Relaxed surfaces of NbN4Si2 (P63/mmc)

Miller indices refer to the conventional cell with roughly a = 3.0 Å, c = 20.1 Å. A slab's termination, or an adsorbate's site, needn't be the most stable one. Unless it was free, the lattice is the bulk crystal's, which may come from another functional.

A (0001) slab (32 N, 8 Nb and 16 Si atoms), relaxed in r2SCAN:
56
Lattice="2.9506 0 0 0 10.2303 0 0 0 31.7579" pbc="T T F"
N 0 1.705 7.388
N 1.475 4.261 7.389
N 0 6.82 7.388
N 1.475 9.377 7.389
Si 1.475 0.851 7.866
Si 0 3.409 7.871
Si 1.475 5.967 7.866
Si 0 8.524 7.871
N 1.475 0.852 9.604
N 0 3.406 9.609
N 1.475 5.967 9.604
N 0 8.521 9.609
Nb 1.475 2.545 10.867
Nb 0 5.11 10.867
Nb 1.475 7.66 10.867
Nb 0 10.225 10.867
N 1.475 0.852 12.131
N 0 3.406 12.125
N 1.475 5.967 12.131
N 0 8.521 12.125
Si 1.475 0.852 13.869
Si 0 3.41 13.864
Si 1.475 5.967 13.869
Si 0 8.525 13.864
N 0 1.705 14.344
N 1.475 4.262 14.343
N 0 6.82 14.344
N 1.475 9.377 14.343
N 1.475 0.853 17.414
N 0 3.411 17.415
N 1.475 5.968 17.414
N 0 8.526 17.415
Si 0 1.706 17.889
Si 1.475 4.263 17.894
Si 0 6.821 17.889
Si 1.475 9.378 17.894
N 0 1.705 19.627
N 1.475 4.267 19.632
N 0 6.82 19.627
N 1.475 9.382 19.632
Nb 0 0.013 20.89
Nb 1.475 2.563 20.89
Nb 0 5.128 20.89
Nb 1.475 7.678 20.89
N 1.475 4.267 22.149
N 1.475 9.382 22.149
N 0 1.705 22.154
N 0 6.82 22.154
Si 0 1.706 23.892
Si 1.475 4.263 23.887
Si 0 6.821 23.892
Si 1.475 9.379 23.887
N 1.475 0.853 24.37
N 0 3.411 24.369
N 1.475 5.968 24.37
N 0 8.526 24.369
